Relaxed structures: Pm-3m BaZrO3(100) on Fm-3m MgSe(100)

4 cells of BaZrO3(100) on 5 of MgSe(100), with [001] along [01-3]; the film is strained by +2.7% and +2.7% in the plane and −1.1% along its normal. The learned potential PET-MAD placed the film on the substrate, for up to three pairs of terminations. DFT then relaxed up to 6 Å on each side of the interface, with the rest of the substrate held and the rest of the film rigid, and the same atoms of each slab alone.

The interface (20 Ba, 35 Mg, 60 O, 35 Se and 20 Zr atoms), relaxed in r2SCAN+rVV10:
170
Lattice="3.8544 7.7089 0 -7.7089 3.8544 0 0 0 51.2" pbc="T T F"
Se -1.921 1.92 6.799
Se -5.775 5.774 6.799
Se -1.921 5.774 6.799
Se 1.933 5.774 6.799
Se -1.921 9.629 6.799
Mg -3.849 3.851 7.012
Mg 0.005 3.851 7.012
Mg -3.849 7.705 7.012
Mg 0.005 7.705 7.012
Mg -3.849 11.56 7.012
Mg -1.926 1.928 9.536
Mg -5.781 5.783 9.536
Mg -1.926 5.783 9.536
Mg 1.928 5.783 9.536
Mg -1.926 9.637 9.536
Se -3.856 3.852 9.642
Se -0.002 3.852 9.642
Se -3.856 7.706 9.642
Se -0.002 7.706 9.642
Se 3.853 7.706 9.642
Mg 0 0 12.33
Se -1.927 1.927 12.33
Mg -3.854 3.854 12.33
Mg 0 3.854 12.33
Se -5.782 5.782 12.33
Se -1.927 5.782 12.33
Se 1.927 5.782 12.33
Mg -3.854 7.709 12.33
Mg 0 7.709 12.33
Se -1.927 9.636 12.33
Se 0 0 15.056
Mg -1.927 1.927 15.056
Se -3.854 3.854 15.056
Se 0 3.854 15.056
Mg -5.782 5.782 15.056
Mg -1.927 5.782 15.056
Mg 1.927 5.782 15.056
Se -3.854 7.709 15.056
Se 0 7.709 15.056
Mg -1.927 9.636 15.056
Mg 0 0 17.781
Se -1.927 1.927 17.781
Mg -3.854 3.854 17.781
Mg 0 3.854 17.781
Se -5.782 5.782 17.781
Se -1.927 5.782 17.781
Se 1.927 5.782 17.781
Mg -3.854 7.709 17.781
Mg 0 7.709 17.781
Se -1.927 9.636 17.781
Se 0.002 0.003 20.405
Mg -1.926 5.783 20.444
Mg -1.912 1.976 20.497
Se -3.878 3.801 20.547
Se 0.058 3.832 20.547
Mg -5.733 5.771 20.496
Mg 1.883 5.798 20.497
Se -3.908 7.737 20.547
Se 0.027 7.767 20.548
Mg -1.939 9.592 20.496
Mg -7.706 3.858 22.939
Se -1.927 5.783 22.983
Se -1.734 1.936 23.287
Se -5.774 5.595 23.286
Se 1.926 5.974 23.287
Se -2.114 9.635 23.286
Mg -3.507 3.792 23.408
Mg 0.065 4.206 23.406
Mg -3.916 7.366 23.407
Mg -0.347 7.773 23.405
O -3.244 3.9 25.469
O -0.041 4.47 25.466
O -3.811 7.105 25.468
O -0.608 7.671 25.466
Zr -0.925 2.7 25.91
Zr -5.014 4.787 25.91
Zr 1.163 6.791 25.911
Zr -2.929 8.877 25.911
O 0.834 1.883 26.319
O -5.832 3.028 26.318
O 1.978 8.549 26.322
O -4.687 9.693 26.322
Ba -1.926 5.789 27.357
O -1.24 3.16 27.836
O -4.556 5.104 27.836
O 0.703 6.472 27.836
O -2.607 8.418 27.836
Ba -3.854 1.937 27.861
Ba 1.925 3.861 27.862
Ba 0.001 0.008 28.078
O 0.946 1.954 29.862
O -5.76 2.917 29.861
Zr -0.985 2.951 29.927
Zr -4.765 4.847 29.927
Zr 0.911 6.732 29.927
Zr -2.87 8.627 29.927
O 1.908 8.66 29.861
O -4.796 9.623 29.861
O -2.926 3.843 30.03
O 0.02 4.788 30.031
O -3.871 6.789 30.03
O -0.926 7.733 30.031
Ba 0.001 0.007 31.98
Ba -3.853 1.934 31.98
O -0.963 2.898 31.98
Ba 1.928 3.861 31.98
O -4.817 4.825 31.98
Ba -1.926 5.789 31.98
O 0.965 6.752 31.98
O -2.89 8.68 31.98
O -1.926 0.971 34.055
O 0.965 1.934 34.055
O -5.781 2.898 34.055
Zr -0.963 2.898 34.055
O -2.89 3.861 34.055
Zr -4.817 4.825 34.055
O 0.001 4.825 34.055
O 2.892 5.789 34.055
O -3.853 6.752 34.055
Zr 0.965 6.752 34.055
O -0.963 7.716 34.055
Zr -2.89 8.68 34.055
Ba 0.001 0.007 36.13
Ba -3.853 1.934 36.13
O -0.963 2.898 36.13
Ba 1.928 3.861 36.13
O -4.817 4.825 36.13
Ba -1.926 5.789 36.13
O 0.965 6.752 36.13
O -2.89 8.68 36.13
O -1.926 0.971 38.206
O 0.965 1.934 38.206
O -5.781 2.898 38.206
Zr -0.963 2.898 38.206
O -2.89 3.861 38.206
Zr -4.817 4.825 38.206
O 0.001 4.825 38.206
O 2.892 5.789 38.206
O -3.853 6.752 38.206
Zr 0.965 6.752 38.206
O -0.963 7.716 38.206
Zr -2.89 8.68 38.206
Ba 0.004 0.012 40.232
Ba -3.851 1.939 40.232
Ba 1.931 3.866 40.232
Ba -1.924 5.794 40.232
O -0.965 2.894 40.264
O -4.82 4.822 40.264
O 0.962 6.749 40.264
O -2.893 8.676 40.264
O -1.928 0.971 42.369
O 0.962 1.933 42.37
O -5.782 2.898 42.369
Zr -0.96 2.905 42.403
O -2.892 3.86 42.37
Zr -4.814 4.832 42.403
O -0.001 4.825 42.369
O 2.89 5.787 42.37
O -3.855 6.753 42.369
Zr 0.967 6.759 42.403
O -0.965 7.714 42.37
Zr -2.887 8.686 42.403
Ba 0.01 0.025 44.21
Ba -3.845 1.952 44.21
Ba 1.937 3.88 44.21
Ba -1.917 5.807 44.21
O -0.973 2.882 44.411
O -4.827 4.809 44.411
O 0.954 6.737 44.411
O -2.9 8.664 44.411

The strained slab of Pm-3m BaZrO3(100) alone (20 Ba, 60 O and 20 Zr atoms), relaxed in r2SCAN+rVV10:
100
Lattice="3.8544 7.7089 0 -7.7089 3.8544 0 0 0 32" pbc="T T F"
O -1.931 0.972 6.737
O 0.948 1.942 6.735
O -5.783 2.903 6.735
Zr -0.936 2.885 6.75
O -2.907 3.869 6.736
O -0.003 4.826 6.736
O 2.883 5.793 6.737
Zr 0.98 6.745 6.75
O -3.856 6.758 6.737
O -0.972 7.721 6.736
Zr -2.877 8.666 6.75
Zr -4.794 4.806 6.75
Ba -3.844 1.931 8.594
Ba -7.699 3.858 8.598
Ba -1.916 5.786 8.595
Ba -5.771 7.713 8.594
O -0.969 2.9 8.695
O -4.826 4.828 8.695
O 0.959 6.754 8.695
O -2.893 8.683 8.695
O -1.927 0.971 10.79
O 0.962 1.934 10.79
O -5.782 2.898 10.791
Zr -0.959 2.896 10.796
O -2.892 3.862 10.79
Zr -4.813 4.823 10.796
O 0 4.826 10.791
O 2.89 5.789 10.79
O -3.855 6.753 10.79
Zr 0.968 6.75 10.796
O -0.965 7.716 10.791
Zr -2.886 8.677 10.796
Ba 0.002 0.007 12.841
Ba -3.853 1.934 12.841
O -0.962 2.897 12.841
Ba 1.929 3.861 12.841
O -4.816 4.825 12.841
Ba -1.926 5.788 12.841
O 0.965 6.752 12.841
O -2.889 8.679 12.841
O -1.926 0.97 14.916
O 0.965 1.934 14.916
O -5.78 2.897 14.916
Zr -0.962 2.897 14.916
O -2.889 3.861 14.916
Zr -4.816 4.825 14.916
O 0.002 4.825 14.916
O 2.893 5.788 14.916
O -3.853 6.752 14.916
Zr 0.965 6.752 14.916
O -0.962 7.715 14.916
Zr -2.889 8.679 14.916
Ba 0.002 0.007 16.992
Ba -3.853 1.934 16.992
O -0.962 2.897 16.992
Ba 1.929 3.861 16.992
O -4.816 4.825 16.992
Ba -1.926 5.788 16.992
O 0.965 6.752 16.992
O -2.889 8.679 16.992
O -1.926 0.97 19.067
O 0.965 1.934 19.067
O -5.78 2.897 19.067
Zr -0.962 2.897 19.067
O -2.889 3.861 19.067
Zr -4.816 4.825 19.067
O 0.002 4.825 19.067
O 2.893 5.788 19.067
O -3.853 6.752 19.067
Zr 0.965 6.752 19.067
O -0.962 7.715 19.067
Zr -2.889 8.679 19.067
Ba 0.004 0.011 21.093
Ba -3.85 1.939 21.093
O -0.965 2.894 21.126
Ba 1.932 3.866 21.093
O -4.819 4.821 21.126
Ba -1.923 5.793 21.093
O 0.963 6.748 21.126
O -2.892 8.675 21.126
O -1.927 0.97 23.231
O 0.963 1.932 23.231
O -5.782 2.898 23.231
O -2.892 3.859 23.231
O 0 4.825 23.231
O 2.89 5.787 23.231
O -3.855 6.752 23.231
O -0.964 7.714 23.231
Zr -0.959 2.904 23.264
Zr -4.814 4.831 23.264
Zr 0.968 6.759 23.264
Zr -2.886 8.686 23.264
Ba 0.01 0.025 25.072
Ba -3.844 1.952 25.072
Ba 1.938 3.879 25.072
Ba -1.917 5.806 25.072
O -0.972 2.882 25.272
O -4.827 4.809 25.272
O 0.955 6.736 25.272
O -2.9 8.664 25.272

The interface (20 Ba, 35 Mg, 60 O, 35 Se and 20 Zr atoms), relaxed in r2SCAN+rVV10:
170
Lattice="3.8544 7.7089 0 -7.7089 3.8544 0 0 0 51.2" pbc="T T F"
Se -1.921 1.92 6.7
Se -5.775 5.774 6.7
Se -1.921 5.774 6.7
Se 1.933 5.774 6.7
Se -1.921 9.629 6.7
Mg -3.849 3.851 6.913
Mg 0.005 3.851 6.913
Mg -3.849 7.705 6.913
Mg 0.005 7.705 6.913
Mg -3.849 11.56 6.913
Mg -1.926 1.928 9.437
Mg -5.781 5.783 9.437
Mg -1.926 5.783 9.437
Mg 1.928 5.783 9.437
Mg -1.926 9.637 9.437
Se -3.856 3.852 9.543
Se -0.002 3.852 9.543
Se -3.856 7.706 9.543
Se -0.002 7.706 9.543
Se 3.853 7.706 9.543
Mg 0 0 12.231
Se -1.927 1.927 12.231
Mg -3.854 3.854 12.231
Mg 0 3.854 12.231
Se -5.782 5.782 12.231
Se -1.927 5.782 12.231
Se 1.927 5.782 12.231
Mg -3.854 7.709 12.231
Mg 0 7.709 12.231
Se -1.927 9.636 12.231
Se 0 0 14.957
Mg -1.927 1.927 14.957
Se -3.854 3.854 14.957
Se 0 3.854 14.957
Mg -5.782 5.782 14.957
Mg -1.927 5.782 14.957
Mg 1.927 5.782 14.957
Se -3.854 7.709 14.957
Se 0 7.709 14.957
Mg -1.927 9.636 14.957
Mg 0 0 17.682
Se -1.927 1.927 17.682
Mg -3.854 3.854 17.682
Mg 0 3.854 17.682
Se -5.782 5.782 17.682
Se -1.927 5.782 17.682
Se 1.927 5.782 17.682
Mg -3.854 7.709 17.682
Mg 0 7.709 17.682
Se -1.927 9.636 17.682
Mg -5.781 5.782 20.338
Se 0.001 7.709 20.274
Mg -1.913 2.036 20.39
Mg -1.94 5.675 20.391
Mg 2.035 5.769 20.391
Mg -2.034 9.65 20.39
Se -0.019 0.064 20.455
Se -3.917 3.835 20.457
Se 0.064 3.875 20.455
Se -3.834 7.646 20.456
Mg 0.001 7.709 22.703
Se -1.365 5.52 23.348
Se -5.781 5.783 23.313
Se -2.489 2.189 23.354
Se 2.19 6.344 23.35
Se -2.188 9.075 23.352
Mg -0.52 0.837 23.989
Mg -4.69 3.334 23.989
Mg 0.837 4.377 23.989
Mg -3.331 6.873 23.989
O -0.609 0.875 25.978
O -4.733 3.244 25.978
O 0.879 4.468 25.978
O -3.239 6.826 25.978
Ba 0.001 7.716 25.979
Ba -1.928 3.863 26.129
Ba -3.853 9.64 26.128
Ba -5.781 5.784 26.425
O -2.874 1.883 27.916
O -0.977 5.827 27.921
O 1.883 6.731 27.92
O -1.88 8.688 27.917
Zr -0.966 0.951 28.009
Zr -4.801 2.891 28.009
Zr 0.948 4.826 28.008
Zr -2.887 6.765 28.009
O -0.051 2.869 28.179
O -6.721 3.802 28.181
O -3.8 4.841 28.181
O -4.837 7.763 28.178
O -1.022 0.889 30.099
O -4.739 2.829 30.099
Ba -1.926 3.86 30.13
O 0.892 4.874 30.099
O -2.831 6.821 30.099
Ba 0.002 7.714 30.128
Ba -3.853 9.64 30.13
Ba -5.781 5.79 30.154
Zr -0.962 0.965 32.164
O -2.889 1.929 32.164
Zr -4.816 2.893 32.164
O 0.002 2.893 32.164
O -6.743 3.856 32.164
O -3.853 4.82 32.164
Zr 0.966 4.82 32.164
O -0.962 5.783 32.164
Zr -2.889 6.747 32.164
O 1.929 6.747 32.164
O -4.816 7.711 32.164
O -1.925 8.674 32.164
O -0.962 0.965 34.24
O -4.816 2.893 34.24
Ba -1.925 3.856 34.24
O 0.966 4.82 34.24
Ba -5.78 5.783 34.24
O -2.889 6.747 34.24
Ba 0.002 7.711 34.24
Ba -3.853 9.638 34.24
Zr -0.962 0.965 36.315
O -2.889 1.929 36.315
Zr -4.816 2.893 36.315
O 0.002 2.893 36.315
O -6.743 3.856 36.315
O -3.853 4.82 36.315
Zr 0.966 4.82 36.315
O -0.962 5.783 36.315
Zr -2.889 6.747 36.315
O 1.929 6.747 36.315
O -4.816 7.711 36.315
O -1.925 8.674 36.315
O -0.962 0.965 38.39
O -4.816 2.893 38.39
Ba -1.925 3.856 38.39
O 0.966 4.82 38.39
Ba -5.78 5.783 38.39
O -2.889 6.747 38.39
Ba 0.002 7.711 38.39
Ba -3.853 9.638 38.39
Zr -0.968 0.963 40.433
O -2.889 1.925 40.444
Zr -4.822 2.89 40.433
O 0.004 2.892 40.443
O -6.744 3.852 40.444
O -3.851 4.819 40.443
Zr 0.96 4.817 40.433
O -0.962 5.78 40.444
Zr -2.895 6.744 40.433
O 1.931 6.746 40.443
O -4.816 7.707 40.444
O -1.924 8.674 40.443
O -0.957 0.967 42.538
O -4.811 2.894 42.538
O 0.971 4.821 42.538
O -2.884 6.749 42.538
Ba -1.931 3.856 42.642
Ba -5.786 5.783 42.642
Ba -0.004 7.71 42.642
Ba -3.858 9.637 42.642
Zr -0.97 0.961 44.484
O -2.884 1.928 44.5
Zr -4.824 2.888 44.484
O 0.006 2.897 44.501
O -6.739 3.855 44.5
O -3.848 4.824 44.501
Zr 0.957 4.815 44.484
O -0.957 5.782 44.5
Zr -2.897 6.742 44.484
O 1.933 6.751 44.501
O -4.812 7.709 44.5
O -1.921 8.678 44.501

The strained slab of Pm-3m BaZrO3(100) alone (20 Ba, 60 O and 20 Zr atoms), relaxed in r2SCAN+rVV10:
100
Lattice="3.8544 7.7089 0 -7.7089 3.8544 0 0 0 32" pbc="T T F"
O -0.824 1.242 6.748
O -4.955 2.61 6.749
O 0.828 4.538 6.748
O -2.752 7.024 6.748
Ba -1.783 3.785 6.917
Ba -5.92 5.855 6.917
Ba -0.139 7.782 6.917
Ba -3.711 9.567 6.917
O -3.85 4.817 8.629
O 1.931 6.745 8.628
Zr -0.966 0.955 8.741
Zr -4.81 2.904 8.742
Zr 0.972 4.831 8.742
Zr -2.894 6.736 8.741
O -2.89 1.926 8.768
O -6.742 3.857 8.767
O -0.96 5.784 8.767
O -4.817 7.707 8.769
O 0 2.892 8.933
O -1.927 8.673 8.932
O -0.99 0.904 10.86
O -4.787 2.948 10.859
Ba -1.918 3.854 10.903
O 0.994 4.875 10.859
Ba -5.785 5.788 10.903
O -2.918 6.685 10.86
Ba -0.003 7.716 10.902
Ba -3.845 9.636 10.902
Zr -0.961 0.965 12.922
O -2.888 1.928 12.922
Zr -4.815 2.892 12.922
O 0.003 2.892 12.922
O -6.742 3.855 12.922
O -3.851 4.819 12.922
Zr 0.967 4.819 12.922
O -0.961 5.783 12.922
Zr -2.888 6.746 12.922
O 1.93 6.746 12.922
O -4.815 7.71 12.922
O -1.924 8.673 12.922
O -0.961 0.965 14.997
O -4.815 2.892 14.997
Ba -1.924 3.855 14.997
O 0.967 4.819 14.997
Ba -5.779 5.783 14.997
O -2.888 6.746 14.997
Ba 0.003 7.71 14.997
Ba -3.851 9.637 14.997
Zr -0.961 0.965 17.072
O -2.888 1.928 17.072
Zr -4.815 2.892 17.072
O 0.003 2.892 17.072
O -6.742 3.855 17.072
O -3.851 4.819 17.072
Zr 0.967 4.819 17.072
O -0.961 5.783 17.072
Zr -2.888 6.746 17.072
O 1.93 6.746 17.072
O -4.815 7.71 17.072
O -1.924 8.673 17.072
O -0.961 0.965 19.148
O -4.815 2.892 19.148
Ba -1.924 3.855 19.148
O 0.967 4.819 19.148
Ba -5.779 5.783 19.148
O -2.888 6.746 19.148
Ba 0.003 7.71 19.148
Ba -3.851 9.637 19.148
Zr -0.966 0.962 21.19
O -2.888 1.924 21.202
Zr -4.821 2.889 21.19
O 0.005 2.891 21.201
O -6.742 3.852 21.202
O -3.849 4.819 21.201
Zr 0.961 4.816 21.19
O -0.961 5.779 21.202
Zr -2.894 6.744 21.19
O 1.932 6.746 21.201
O -4.815 7.706 21.202
O -1.922 8.673 21.201
O -0.955 0.966 23.295
O -4.81 2.893 23.295
O 0.972 4.821 23.295
O -2.883 6.748 23.295
Ba -1.93 3.855 23.399
Ba -5.784 5.782 23.399
Ba -0.003 7.709 23.399
Ba -3.857 9.637 23.399
Zr -0.969 0.96 25.241
Zr -4.823 2.887 25.241
Zr 0.958 4.814 25.241
Zr -2.896 6.742 25.241
O -2.883 1.927 25.258
O 0.007 2.896 25.258
O -6.738 3.854 25.258
O -3.847 4.823 25.258
O -0.956 5.782 25.258
O 1.935 6.751 25.258
O -4.81 7.709 25.258
O -1.92 8.678 25.258
